Relaxed crystal structures

Ca3Y2O6 (C2/m), relaxed in r2SCAN:
{"group": "C2/m", "cell": {"a": 5.834, "b": 10.296, "c": 5.804, "beta": 108.46}, "sites": [["Ca", "4g", 0, 0.1652, 0], ["Ca", "2c", 0, 0, 0.5], ["Y", "4h", 0, 0.6608, 0.5], ["O", "4i", 0.2481, 0, 0.2761], ["O", "8j", 0.2655, 0.3144, 0.274]]}

Ca3Y2O6 (C2), relaxed in r2SCAN:
{"group": "C2", "cell": {"a": 6.019, "b": 9.981, "c": 5.865, "beta": 111.26}, "sites": [["Y", "2a", 0, 0.169, 0], ["Ca", "2a", 0, 0.8212, 0], ["Y", "2b", 0, -0.0063, 0.5], ["Ca", "2b", 0, 0.6527, 0.5], ["Ca", "2b", 0, 0.3379, 0.5], ["O", "4c", 0.214, -0.0004, 0.2644], ["O", "4c", 0.2692, 0.3161, 0.2629], ["O", "4c", 0.2869, 0.6696, 0.2571]]}

Cd3In2O6 (C2/m), relaxed in r2SCAN:
{"group": "C2/m", "cell": {"a": 5.612, "b": 9.959, "c": 5.643, "beta": 107.86}, "sites": [["Cd", "4g", 0, 0.1643, 0], ["Cd", "2c", 0, 0, 0.5], ["In", "4h", 0, 0.6612, 0.5], ["O", "4i", 0.264, 0, 0.2806], ["O", "8j", 0.2634, 0.3139, 0.2732]]}

Cd3Sc2O6 (C2/m), relaxed in r2SCAN:
{"group": "C2/m", "cell": {"a": 5.478, "b": 9.891, "c": 5.577, "beta": 107.42}, "sites": [["Cd", "4g", 0, 0.1616, 0], ["Cd", "2c", 0, 0, 0.5], ["Sc", "4h", 0, 0.6625, 0.5], ["O", "4i", 0.274, 0, 0.2824], ["O", "8j", 0.261, 0.311, 0.2817]]}

Ca3Sc2O6 (C2/m), relaxed in r2SCAN:
{"group": "C2/m", "cell": {"a": 5.55, "b": 9.829, "c": 5.727, "beta": 108.47}, "sites": [["Ca", "4g", 0, 0.1655, 0], ["Ca", "2c", 0, 0, 0.5], ["Sc", "4h", 0, 0.6626, 0.5], ["O", "4i", 0.2711, 0, 0.2836], ["O", "8j", 0.2631, 0.3117, 0.2843]]}

Ca3In2O6 (C2/m), relaxed in r2SCAN:
{"group": "C2/m", "cell": {"a": 5.656, "b": 9.98, "c": 5.781, "beta": 109.05}, "sites": [["Ca", "4g", 0, 0.167, 0], ["Ca", "2c", 0, 0, 0.5], ["In", "4h", 0, 0.661, 0.5], ["O", "4i", 0.2628, 0, 0.2779], ["O", "8j", 0.2643, 0.3155, 0.2754]]}

Ca3In2O6 (C2), relaxed in r2SCAN:
{"group": "C2", "cell": {"a": 5.755, "b": 9.814, "c": 5.782, "beta": 109.16}, "sites": [["Ca", "2a", 0, 0.167, 0], ["Ca", "2a", 0, 0.8253, 0], ["In", "2b", 0, -0.0014, 0.5], ["In", "2b", 0, 0.6589, 0.5], ["Ca", "2b", 0, 0.3382, 0.5], ["O", "4c", 0.2326, 0.0048, 0.2798], ["O", "4c", 0.2821, 0.3203, 0.2747], ["O", "4c", 0.2601, 0.6655, 0.2745]]}

Ca3In2O6 (C2/m), relaxed in r2SCAN:
{"group": "C2/m", "cell": {"a": 5.797, "b": 9.989, "c": 5.588, "beta": 110.01}, "sites": [["In", "4g", 0, 0.1693, 0], ["Ca", "2c", 0, 0, 0.5], ["Ca", "4h", 0, 0.655, 0.5], ["O", "4i", 0.2151, 0, 0.2389], ["O", "8j", 0.2677, 0.3156, 0.2454]]}

Tl2Ca3O6 (C2/m), relaxed in r2SCAN:
{"group": "C2/m", "cell": {"a": 5.877, "b": 10.139, "c": 5.9, "beta": 110.67}, "sites": [["Ca", "4g", 0, 0.1699, 0], ["Ca", "2c", 0, 0, 0.5], ["Tl", "4h", 0, 0.6611, 0.5], ["O", "4i", 0.246, 0, 0.2739], ["O", "8j", 0.2719, 0.3182, 0.2632]]}

Tl2Ca3O6 (C2), relaxed in r2SCAN:
{"group": "C2", "cell": {"a": 5.866, "b": 10.15, "c": 5.82, "beta": 108.62}, "sites": [["Ca", "2a", 0, 0.167, 0], ["Ca", "2a", 0, 0.8256, 0], ["Tl", "2b", 0, 0.0018, 0.5], ["Tl", "2b", 0, 0.6626, 0.5], ["Ca", "2b", 0, 0.3405, 0.5], ["O", "4c", 0.2288, 0.0008, 0.2728], ["O", "4c", 0.2686, 0.3177, 0.2627], ["O", "4c", 0.2641, 0.6759, 0.2651]]}

Mg3(BO3)2 (Pnnm), relaxed in PBEsol:
{"group": "Pnnm", "cell": {"a": 4.504, "b": 5.389, "c": 8.434}, "sites": [["Mg", "2a", 0, 0, 0], ["Mg", "4f", 0, 0.5, 0.1868], ["B", "4g", 0.4533, 0.2569, 0], ["O", "4g", 0.2507, 0.6771, 0], ["O", "8h", 0.2023, 0.7043, 0.3608]]}
